Relaxed structures from a DFT study of these cases:
- a top Si atom (originally bonded to 4 O) carrying 2 HCOO (the surface has 2 H on its O atoms) on amorphous SiO2 with 1.4 free OH per nm²
- a top Si atom (originally bonded to 4 O) carrying 3 HCOO (the surface has 3 H on its O atoms) on amorphous SiO2 with 1.4 free OH per nm²
- a top Si atom (originally bonded to 4 O) on amorphous SiO2 with 1.4 free OH per nm²

They can include metastable forms and reference structures, such as a clean host or a free molecule. Learned potentials proposed many of the starting structures, and made any amorphous part.

A slab (C3H14O64Si29), relaxed in r2SCAN+rVV10 with the first 34 atoms held:
110
Lattice="12.0481 0 0 -0.1842 12.0409 0 0 0 30" pbc="T T F"
H 6.495 8.504 6
H 1.397 2.37 6.221
H 5.891 4.253 6.189
H 11.44 11.547 6.235
O 0.269 11.591 6.618
O 0.771 2.226 6.933
O 8.161 3.645 7.092
H 10.633 4.226 7.212
Si 6.606 3.958 7.436
Si 6.571 8.685 7.449
Si 0.771 0.764 7.654
O 7.192 10.182 7.744
H 2.94 4.14 7.884
Si 9.444 3.98 8.027
O 5.941 2.668 8.148
O 7.549 7.546 8.092
O 5.076 8.57 8.086
O 2.237 0.405 8.21
O 6.488 5.182 8.481
O 9.145 0.083 8.704
O 11.695 0.874 8.784
O 9.067 5.368 8.81
O 3.884 10.753 8.875
O 9.703 2.679 8.951
Si 7.654 6.183 8.968
Si 7.948 10.878 9.001
Si 3.326 0.06 9.346
Si 10.2 1.178 9.301
Si 4.285 9.267 9.312
O 8.806 9.659 9.647
O 2.968 8.441 9.835
O 6.863 11.426 10.101
O 5.329 9.28 10.562
O 2.308 11.819 10.685
Si 3.006 4.285 9.373
O 4.475 1.138 9.647
Si 5.353 2.479 9.617
O 3.065 5.876 9.566
O 4.37 3.686 10.022
O 1.768 3.65 10.229
O 6.716 2.491 10.459
O 7.347 6.427 10.541
Si 2.889 7.052 10.628
O 10.38 1.045 10.894
O 1.452 6.912 11.342
Si 9.15 9.48 11.262
Si 7.65 2.486 11.746
O 9.103 3.203 11.692
O 4.133 7.111 11.675
O 10.618 10.006 11.659
Si 7.108 11.58 11.695
O 11.732 3.149 11.77
Si 1.291 3.332 11.758
O 9.012 7.934 11.793
Si 5.043 8.44 11.946
O 8.074 0.931 12.021
Si 10.412 2.245 11.979
Si 7.677 7.005 12.01
O 8.033 10.324 12.081
Si 2.011 0.287 12.162
O 1.986 1.934 12.241
O 6.453 7.936 12.547
O 0.342 11.781 12.501
H 10.824 6.731 12.628
O 1.587 4.662 12.703
Si 1.002 6.205 12.725
O 5.816 11.736 12.653
O 11.425 5.994 12.798
O 6.738 3.074 12.909
O 4.249 9.389 12.948
Si 11.263 10.707 13
O 7.877 5.861 13.132
O 2.884 11.721 13.235
O 10.404 1.683 13.491
O 0.018 9.503 13.769
H 11.093 4.716 13.908
O 1.46 7.229 13.902
O 10.064 11.348 13.871
Si 3.615 10.467 13.969
H 11.009 3.119 14.21
Si 6.046 12.02 14.283
Si 9.298 0.639 14.396
Si 6.972 2.715 14.478
O 7.647 11.776 14.529
O 11.208 4.015 14.599
Si 1.151 8.692 14.614
O 8.447 2.13 14.74
Si 7.718 5.522 14.739
O 5.905 1.512 14.778
O 2.485 9.617 14.771
O 4.858 11.053 14.879
H 6.748 7.525 14.973
O 6.839 4.193 15.141
O 9.228 5.226 15.234
O 7.07 6.788 15.498
O 9.943 0.546 16.024
Si 10.18 4.247 16.127
O 0.647 8.389 16.121
H 0.061 7.637 16.242
O 10.674 2.627 16.337
C 10.354 1.469 16.779
O 11.333 5.243 16.829
O 9.046 4.197 17.429
H 10.715 1.18 17.762
O 8.568 2.041 17.893
C 11.909 5.004 18.022
C 8.458 3.238 18.09
H 0.55 5.82 18.281
O 11.709 4.042 18.707
H 7.8 3.624 18.879

A slab (C3H14O64Si29), relaxed in r2SCAN+rVV10 with the first 34 atoms held:
110
Lattice="12.0481 0 0 -0.1842 12.0409 0 0 0 30" pbc="T T F"
H 6.495 8.504 6
H 1.397 2.37 6.221
H 5.891 4.253 6.189
H 11.44 11.547 6.235
O 0.269 11.591 6.618
O 0.771 2.226 6.933
O 8.161 3.645 7.092
H 10.633 4.226 7.212
Si 6.606 3.958 7.436
Si 6.571 8.685 7.449
Si 0.771 0.764 7.654
O 7.192 10.182 7.744
H 2.94 4.14 7.884
Si 9.444 3.98 8.027
O 5.941 2.668 8.148
O 7.549 7.546 8.092
O 5.076 8.57 8.086
O 2.237 0.405 8.21
O 6.488 5.182 8.481
O 9.145 0.083 8.704
O 11.695 0.874 8.784
O 9.067 5.368 8.81
O 3.884 10.753 8.875
O 9.703 2.679 8.951
Si 7.654 6.183 8.968
Si 7.948 10.878 9.001
Si 3.326 0.06 9.346
Si 10.2 1.178 9.301
Si 4.285 9.267 9.312
O 8.806 9.659 9.647
O 2.968 8.441 9.835
O 6.863 11.426 10.101
O 5.329 9.28 10.562
O 2.308 11.819 10.685
Si 3.004 4.286 9.372
O 4.474 1.14 9.648
Si 5.351 2.481 9.617
O 3.057 5.876 9.566
O 4.369 3.689 10.022
O 1.767 3.645 10.227
O 6.71 2.496 10.468
O 7.361 6.416 10.545
Si 2.885 7.053 10.629
O 10.382 1.043 10.894
O 1.446 6.911 11.341
Si 9.154 9.476 11.261
Si 7.653 2.486 11.747
O 9.107 3.202 11.691
O 4.126 7.11 11.678
O 10.625 10.003 11.653
Si 7.112 11.577 11.694
O 11.737 3.145 11.777
Si 1.297 3.329 11.758
O 9.018 7.933 11.794
Si 5.042 8.439 11.946
O 8.075 0.932 12.023
Si 10.415 2.244 11.976
Si 7.675 7.014 12.015
O 8.046 10.33 12.08
Si 2.015 0.285 12.163
O 1.991 1.933 12.244
O 6.456 7.948 12.519
O 0.344 11.781 12.502
O 1.597 4.658 12.702
Si 1.008 6.2 12.726
H 10.821 6.701 12.651
O 5.822 11.731 12.655
O 11.435 5.974 12.819
O 6.757 3.072 12.924
O 4.236 9.393 12.936
Si 11.269 10.702 12.994
O 7.876 5.874 13.146
O 2.884 11.721 13.24
O 10.404 1.679 13.489
O 0.026 9.5 13.766
H 11.131 4.67 13.914
O 1.469 7.226 13.901
O 10.072 11.344 13.869
Si 3.618 10.463 13.968
H 11.028 3.072 14.203
Si 6.052 12.009 14.284
Si 9.304 0.629 14.393
Si 6.985 2.703 14.489
O 7.656 11.773 14.529
O 11.242 3.963 14.602
Si 1.158 8.689 14.611
Si 7.739 5.5 14.734
O 5.915 1.502 14.784
O 8.461 2.124 14.766
O 2.489 9.616 14.779
O 4.859 11.051 14.88
O 6.843 4.182 15.155
O 9.257 5.175 15.193
O 7.111 6.807 15.443
O 9.962 0.527 16.021
Si 10.199 4.209 16.106
O 0.648 8.379 16.117
H 0.058 7.627 16.22
H 6.783 6.73 16.34
O 10.715 2.599 16.374
C 10.406 1.428 16.778
O 11.34 5.223 16.809
O 9.052 4.175 17.4
H 10.77 1.118 17.754
O 8.616 2.033 17.974
C 11.896 5.026 18.017
C 8.512 3.234 18.132
H 0.537 5.85 18.254
O 11.684 4.093 18.738
H 7.9 3.65 18.944

A slab (C3H14O64Si29), relaxed in r2SCAN+rVV10 with the first 34 atoms held:
110
Lattice="12.0481 0 0 -0.1842 12.0409 0 0 0 30" pbc="T T F"
H 6.495 8.504 6
H 1.397 2.37 6.221
H 5.891 4.253 6.189
H 11.44 11.547 6.235
O 0.269 11.591 6.618
O 0.771 2.226 6.933
O 8.161 3.645 7.092
H 10.633 4.226 7.212
Si 6.606 3.958 7.436
Si 6.571 8.685 7.449
Si 0.771 0.764 7.654
O 7.192 10.182 7.744
H 2.94 4.14 7.884
Si 9.444 3.98 8.027
O 5.941 2.668 8.148
O 7.549 7.546 8.092
O 5.076 8.57 8.086
O 2.237 0.405 8.21
O 6.488 5.182 8.481
O 9.145 0.083 8.704
O 11.695 0.874 8.784
O 9.067 5.368 8.81
O 3.884 10.753 8.875
O 9.703 2.679 8.951
Si 7.654 6.183 8.968
Si 7.948 10.878 9.001
Si 3.326 0.06 9.346
Si 10.2 1.178 9.301
Si 4.285 9.267 9.312
O 8.806 9.659 9.647
O 2.968 8.441 9.835
O 6.863 11.426 10.101
O 5.329 9.28 10.562
O 2.308 11.819 10.685
Si 3.021 4.287 9.377
O 4.472 1.138 9.648
Si 5.361 2.469 9.615
O 3.076 5.879 9.571
O 4.386 3.684 10.026
O 1.782 3.666 10.24
O 6.748 2.438 10.418
O 7.367 6.413 10.551
Si 2.892 7.054 10.632
O 10.379 1.063 10.897
Si 9.145 9.479 11.26
O 1.457 6.921 11.352
O 10.608 10.027 11.645
Si 7.636 2.475 11.737
O 9.082 3.207 11.7
O 11.724 3.184 11.746
O 4.136 7.111 11.679
Si 7.101 11.572 11.695
Si 1.285 3.351 11.762
O 9.024 7.934 11.795
Si 5.056 8.434 11.945
O 8.074 0.92 12.032
Si 10.412 2.273 11.974
Si 7.701 6.988 12.024
O 8.021 10.312 12.081
Si 2.009 0.3 12.157
O 1.973 1.947 12.242
O 6.461 7.91 12.547
O 0.339 11.795 12.499
H 10.809 6.743 12.644
O 1.573 4.677 12.721
Si 0.989 6.224 12.734
O 5.811 11.73 12.651
O 6.636 3.083 12.824
O 11.413 6.003 12.793
O 4.269 9.391 12.946
Si 11.247 10.733 12.985
O 7.943 5.868 13.168
O 2.892 11.736 13.22
O 10.422 1.722 13.491
O -0.011 9.525 13.762
O 10.036 11.381 13.841
H 11.085 4.732 13.901
O 1.427 7.252 13.919
Si 3.62 10.477 13.949
Si 9.251 0.663 14.327
H 10.833 3.16 14.252
Si 6.032 12.017 14.283
Si 6.888 2.725 14.391
O 8.349 2.098 14.526
O 11.162 4.039 14.608
Si 1.134 8.735 14.609
O 7.625 11.755 14.559
O 5.848 1.514 14.744
O 2.482 9.634 14.736
Si 7.709 5.523 14.776
H 6.64 7.48 14.904
O 4.848 11.051 14.881
O 6.806 4.183 15.088
O 9.152 5.259 15.424
O 6.977 6.783 15.471
O 9.954 0.702 15.964
O 11.561 5.983 16.143
O 0.666 8.505 16.136
Si 10.393 4.559 16.223
O 9.931 2.885 16.319
H -0.051 7.871 16.256
C 10.235 1.716 16.662
C 0.46 5.298 16.675
O 0.159 4.118 16.945
H 1.436 5.745 16.862
H 10.741 1.554 17.615
O 9.879 5.009 17.792
C 9.905 4.334 18.933
O 10.349 3.227 19.106
H 9.451 4.93 19.738

A slab (C3H14O64Si29), relaxed in r2SCAN+rVV10 with the first 34 atoms held:
110
Lattice="12.0481 0 0 -0.1842 12.0409 0 0 0 30" pbc="T T F"
H 6.495 8.504 6
H 1.397 2.37 6.221
H 5.891 4.253 6.189
H 11.44 11.547 6.235
O 0.269 11.591 6.618
O 0.771 2.226 6.933
O 8.161 3.645 7.092
H 10.633 4.226 7.212
Si 6.606 3.958 7.436
Si 6.571 8.685 7.449
Si 0.771 0.764 7.654
O 7.192 10.182 7.744
H 2.94 4.14 7.884
Si 9.444 3.98 8.027
O 5.941 2.668 8.148
O 7.549 7.546 8.092
O 5.076 8.57 8.086
O 2.237 0.405 8.21
O 6.488 5.182 8.481
O 9.145 0.083 8.704
O 11.695 0.874 8.784
O 9.067 5.368 8.81
O 3.884 10.753 8.875
O 9.703 2.679 8.951
Si 7.654 6.183 8.968
Si 7.948 10.878 9.001
Si 3.326 0.06 9.346
Si 10.2 1.178 9.301
Si 4.285 9.267 9.312
O 8.806 9.659 9.647
O 2.968 8.441 9.835
O 6.863 11.426 10.101
O 5.329 9.28 10.562
O 2.308 11.819 10.685
Si 3.005 4.284 9.373
O 4.473 1.139 9.647
Si 5.351 2.479 9.616
O 3.057 5.875 9.568
O 4.37 3.687 10.022
O 1.767 3.642 10.225
O 6.712 2.485 10.465
O 7.363 6.416 10.545
Si 2.888 7.054 10.629
O 10.381 1.042 10.892
O 1.448 6.919 11.341
Si 9.148 9.474 11.263
Si 7.651 2.483 11.747
O 9.104 3.201 11.689
O 4.128 7.11 11.677
O 10.616 10.008 11.662
Si 7.107 11.577 11.694
O 11.734 3.146 11.779
Si 1.294 3.33 11.755
O 9.018 7.93 11.796
Si 5.044 8.438 11.947
O 8.077 0.928 12.028
Si 10.411 2.243 11.975
Si 7.676 7.007 12.019
O 8.039 10.327 12.081
Si 2.012 0.285 12.163
O 1.986 1.933 12.244
O 6.457 7.944 12.519
O 0.342 11.779 12.504
H 10.82 6.72 12.623
O 1.591 4.663 12.695
Si 1.006 6.207 12.722
O 5.816 11.739 12.65
O 11.43 5.991 12.799
O 6.749 3.069 12.918
O 4.239 9.395 12.935
Si 11.268 10.7 13.001
O 7.873 5.862 13.145
O 2.88 11.72 13.24
O 10.397 1.671 13.482
O 0.021 9.497 13.77
H 11.148 4.732 13.898
O 1.461 7.225 13.904
O 10.077 11.342 13.891
Si 3.616 10.462 13.967
H 11.098 3.137 14.182
Si 6.043 12.015 14.28
Si 9.289 0.627 14.368
Si 6.981 2.714 14.486
O 7.648 11.768 14.523
O 11.287 4.024 14.583
Si 1.155 8.688 14.616
Si 7.751 5.515 14.744
O 5.914 1.508 14.786
O 8.452 2.114 14.756
O 2.486 9.614 14.775
O 4.853 11.057 14.878
O 6.848 4.193 15.146
O 9.259 5.147 15.216
O 7.174 6.833 15.461
O 9.902 0.526 16.058
Si 10.236 4.209 16.103
O 0.65 8.39 16.125
O 10.762 2.554 16.228
H 0.014 7.68 16.242
H 7.337 6.871 16.412
C 10.404 1.452 16.732
O 11.356 5.219 16.832
O 9.152 3.825 17.397
H 10.6 1.266 17.79
O 8.326 5.868 17.893
C -0.038 4.952 17.977
C 8.374 4.673 18.054
H 0.598 5.803 18.257
O 11.921 3.934 18.602
H 7.761 4.142 18.796

A slab (C3H14O64Si29), relaxed in r2SCAN+rVV10 with the first 34 atoms held:
110
Lattice="12.0481 0 0 -0.1842 12.0409 0 0 0 30" pbc="T T F"
H 6.495 8.504 6
H 1.397 2.37 6.221
H 5.891 4.253 6.189
H 11.44 11.547 6.235
O 0.269 11.591 6.618
O 0.771 2.226 6.933
O 8.161 3.645 7.092
H 10.633 4.226 7.212
Si 6.606 3.958 7.436
Si 6.571 8.685 7.449
Si 0.771 0.764 7.654
O 7.192 10.182 7.744
H 2.94 4.14 7.884
Si 9.444 3.98 8.027
O 5.941 2.668 8.148
O 7.549 7.546 8.092
O 5.076 8.57 8.086
O 2.237 0.405 8.21
O 6.488 5.182 8.481
O 9.145 0.083 8.704
O 11.695 0.874 8.784
O 9.067 5.368 8.81
O 3.884 10.753 8.875
O 9.703 2.679 8.951
Si 7.654 6.183 8.968
Si 7.948 10.878 9.001
Si 3.326 0.06 9.346
Si 10.2 1.178 9.301
Si 4.285 9.267 9.312
O 8.806 9.659 9.647
O 2.968 8.441 9.835
O 6.863 11.426 10.101
O 5.329 9.28 10.562
O 2.308 11.819 10.685
Si 2.902 4.28 9.385
Si 5.317 2.523 9.621
O 2.948 5.87 9.608
O 4.485 1.142 9.653
O 4.279 3.688 10.001
O 1.672 3.622 10.254
O 7.355 6.431 10.543
O 6.609 2.712 10.562
Si 2.864 7.064 10.665
O 10.413 1.057 10.897
Si 9.191 9.499 11.245
O 1.483 6.963 11.475
O 10.698 9.976 11.579
Si 7.679 2.564 11.737
O 9.151 3.24 11.653
O 4.156 7.114 11.666
Si 7.146 11.627 11.666
O 8.049 1.001 11.827
Si 1.285 3.306 11.822
O 9.008 7.975 11.774
Si 5.06 8.441 11.931
Si 10.367 2.205 12.048
O 11.754 3.021 12.011
Si 7.703 7.034 11.998
O 8.137 10.422 12.086
Si 2.069 0.298 12.171
O 2.074 1.934 12.258
O 6.481 7.983 12.53
O 0.387 11.793 12.485
O 5.87 11.794 12.65
O 1.635 4.646 12.717
Si 1.046 6.186 12.841
Si 11.451 10.578 12.896
O 11.498 6.031 12.98
O 4.327 9.41 12.957
O 6.984 3.069 13.066
O 7.83 5.916 13.158
O 2.936 11.706 13.24
H 10.959 6.769 13.287
O 10.046 1.532 13.496
O 0.292 9.377 13.535
O 10.271 11.049 13.921
O 1.644 7.155 14.036
Si 3.714 10.489 13.98
Si 6.287 0.083 14.252
Si 9.556 0.277 14.425
O 7.735 11.944 14.453
H 6.328 7.662 14.587
Si 1.328 8.669 14.559
Si 6.823 2.933 14.655
Si 7.377 5.729 14.732
O 9.9 7.854 14.711
O 5.917 1.577 14.812
O 2.649 9.585 14.818
O 4.963 11.108 14.872
O 6.365 4.459 15.009
H 8.453 9.186 15.226
O 6.7 7.098 15.274
C 9.446 8.749 15.374
O 8.162 2.638 15.539
O 8.677 5.312 15.619
O 0.602 11.558 15.63
H 8.648 3.466 15.719
H 9.443 5.894 15.674
O 9.969 0.526 15.974
O 0.613 8.518 16.019
H 9.388 1.187 16.371
O 10.068 9.333 16.404
C 0.348 11.666 16.794
Si 11.593 9.16 16.997
H 0.62 0.55 17.374
O 10.693 6.44 17.417
O -0.063 10.65 17.583
C 11.097 7.011 18.391
O 11.519 8.286 18.404
H 11.169 6.566 19.39
